Relaxed point defects in SiPt (I4/mcm)

Each is one defect in a periodic cell, named by the atoms that it adds and removes. Nearby atoms may have rearranged, and its site needn't be the most stable one. Unless it was free, the lattice is the bulk crystal's, which may come from another functional.

One interstitial He atom (HePt24Si24), relaxed in r2SCAN with the lattice free:
49
Lattice="4.1167 4.1202 -6.9413 0 0 -13.8827 -8.2334 8.2404 0" pbc="T T T"
Si 0.899 5.067 -18.483
Pt -2.713 9.69 -18.484
Si 0.9 3.199 -16.169
Si -0.968 5.068 -16.168
Pt 1.41 5.578 -16.168
Pt -2.711 6.799 -16.169
Si -3.221 9.176 -16.168
Pt -5.594 9.696 -16.168
Pt 1.409 2.684 -13.855
Si -0.97 3.197 -13.855
Si 0.898 5.065 -13.855
Pt -1.482 5.576 -13.855
Pt -5.604 6.797 -13.858
Si -3.224 7.309 -13.855
Si -5.095 9.176 -13.855
Pt -2.715 9.689 -13.853
Pt -1.48 2.683 -11.542
Si 0.899 3.198 -11.541
Si -0.975 5.061 -11.542
Pt 1.4 5.583 -11.542
Pt -2.715 6.796 -11.542
Si -5.093 7.305 -11.542
Si -3.226 9.176 -11.54
Pt -5.611 9.681 -11.543
He 4.078 4.126 -10.396
Pt 1.401 2.676 -9.226
Si -0.973 3.196 -9.227
Si 0.897 5.063 -9.228
Pt -1.483 5.574 -9.227
Pt -5.604 6.794 -9.227
Si -3.226 7.304 -9.227
Si -5.094 9.174 -9.228
Pt -2.708 9.679 -9.227
Pt -1.479 2.683 -6.911
Si 0.901 3.196 -6.914
Si -0.97 5.063 -6.914
Pt 1.41 5.576 -6.916
Pt -2.712 6.796 -6.914
Si -5.092 7.307 -6.914
Si -3.223 9.175 -6.914
Pt -5.602 9.688 -6.914
Pt 1.417 2.692 -4.602
Si -0.968 3.196 -4.599
Pt -1.479 5.576 -4.6
Pt -5.594 6.789 -4.601
Si -3.219 7.311 -4.6
Si -5.093 9.174 -4.6
Pt -1.486 2.693 -2.285
Si -5.091 7.309 -2.287
